Relaxed structures: Im-3m W(110) on I4/mmm Pt2Si(101)

8 cells of W(110) on 4 of Pt2Si(101), with [3-3-1] along [1-3-1]; the film is strained by +0.3% and −0.7% in the plane and +0.3% along its normal. The learned potential PET-MAD placed the film on the substrate, for up to three pairs of terminations. DFT then relaxed up to 6 Å on each side of the interface, with the rest of the substrate held and the rest of the film rigid, and the same atoms of each slab alone.

The interface (Pt32Si16W48), relaxed in r2SCAN+rVV10:
96
Lattice="5.9068 3.5694 0 -3.9379 7.1388 0 0 0 38.4" pbc="T T F"
Pt 1.966 1.586 7.046
Pt -0.003 5.156 7.046
Pt 3.935 5.156 7.046
Pt 1.966 8.725 7.046
Si -0.002 0.376 7.526
Si -1.97 3.946 7.526
Si 1.968 3.946 7.526
Si -0.002 7.515 7.526
Pt -0.002 2.788 8.486
Pt 3.936 2.788 8.486
Pt -1.971 6.358 8.486
Pt 1.967 6.358 8.486
Pt -0.001 0.417 10.062
Pt -1.97 3.987 10.062
Pt 1.968 3.987 10.062
Pt -0.001 7.556 10.062
Si -0.001 2.768 10.894
Si 3.937 2.768 10.894
Si -1.97 6.337 10.894
Si 1.968 6.337 10.894
Pt 1.969 1.553 11.699
Pt 0 5.122 11.699
Pt 3.938 5.122 11.699
Pt 1.969 8.691 11.699
Pt 0 2.639 13.342
Pt 3.938 2.639 13.342
Pt -1.969 6.208 13.342
Pt 1.969 6.208 13.342
Si 1.949 1.433 14.142
Si 0.032 4.973 14.135
Si 1.993 8.591 14.136
Si 3.905 4.996 14.183
Pt -0.047 0.246 14.946
Pt 0.014 7.392 14.902
Pt 1.992 3.746 15.036
Pt -1.948 3.795 14.996
Pt 1.883 1.324 16.515
Pt 0.081 5.06 16.507
Pt 1.996 8.67 16.513
Pt 3.932 4.989 16.618
Si -0.03 7.435 17.305
Si -1.93 3.853 17.518
Pt 0.077 2.719 17.949
Si 2.008 4.036 17.863
Pt 3.871 2.555 17.986
Pt -1.887 6.173 18.075
Pt 1.935 6.411 18.101
Si -0.024 0.34 18.17
W -0.283 4.797 20.141
W 0.177 7.524 20.119
W 1.97 2.613 20.227
W -0.783 2.124 20.348
W 2.943 7.942 20.266
W 4.674 3.05 20.419
W 2.455 5.224 20.362
W -2.52 7.058 20.396
W 0.344 1.044 22.55
W 0.824 3.693 22.476
W -1.354 5.936 22.474
W 1.319 6.372 22.454
W 4.035 6.84 22.489
W -0.884 8.6 22.502
W 1.824 9.027 22.512
W 3.534 4.132 22.557
W -0.763 2.142 24.747
W 1.942 2.582 24.745
W 4.651 3.029 24.749
W -0.267 4.815 24.726
W 2.428 5.269 24.737
W -2.481 7.041 24.747
W 0.221 7.488 24.735
W 2.928 7.936 24.727
W 0.345 1.022 26.978
W 0.837 3.699 26.978
W 3.544 4.145 26.978
W -1.378 5.929 26.978
W 1.329 6.376 26.978
W 4.036 6.822 26.978
W -0.886 8.607 26.978
W 1.821 9.053 26.978
W -0.761 2.136 29.209
W 1.947 2.582 29.209
W 4.654 3.028 29.209
W -0.268 4.813 29.209
W 2.439 5.259 29.209
W -2.484 7.044 29.209
W 0.224 7.49 29.209
W 2.931 7.936 29.209
W 0.349 1.017 31.366
W 0.841 3.694 31.366
W 3.549 4.141 31.366
W -1.374 5.925 31.366
W 1.333 6.371 31.366
W 4.041 6.817 31.366
W -0.882 8.602 31.366
W 1.826 9.048 31.366

The strained slab of Im-3m W(110) alone (W48), relaxed in r2SCAN+rVV10:
48
Lattice="5.9068 3.5694 0 -3.9379 7.1388 0 0 0 25.6" pbc="T T F"
W -0.748 2.129 7.273
W 1.96 2.575 7.273
W 4.667 3.021 7.273
W -0.256 4.806 7.273
W 2.452 5.252 7.273
W -2.471 7.037 7.273
W 0.237 7.483 7.273
W 2.944 7.929 7.273
W 0.359 1.013 9.435
W 0.851 3.691 9.436
W 3.558 4.136 9.436
W -1.364 5.921 9.435
W 1.343 6.367 9.435
W 4.051 6.814 9.435
W -0.872 8.598 9.436
W 1.836 9.044 9.435
W -0.749 2.129 11.688
W 1.958 2.575 11.688
W 4.665 3.022 11.688
W -0.257 4.806 11.688
W 2.45 5.252 11.688
W -2.472 7.037 11.688
W 0.235 7.483 11.688
W 2.942 7.929 11.688
W 0.358 1.014 13.922
W 0.85 3.691 13.922
W 3.557 4.137 13.922
W -1.365 5.922 13.922
W 1.342 6.368 13.922
W 4.05 6.814 13.922
W -0.873 8.599 13.922
W 1.835 9.045 13.922
W -0.747 2.128 16.153
W 1.96 2.574 16.153
W 4.667 3.021 16.153
W -0.255 4.805 16.153
W 2.452 5.251 16.153
W -2.47 7.036 16.153
W 0.237 7.482 16.153
W 2.944 7.928 16.153
W 0.362 1.01 18.311
W 0.854 3.687 18.311
W 3.562 4.133 18.311
W -1.361 5.917 18.311
W 1.347 6.364 18.311
W 4.054 6.81 18.311
W -0.868 8.594 18.311
W 1.839 9.041 18.311
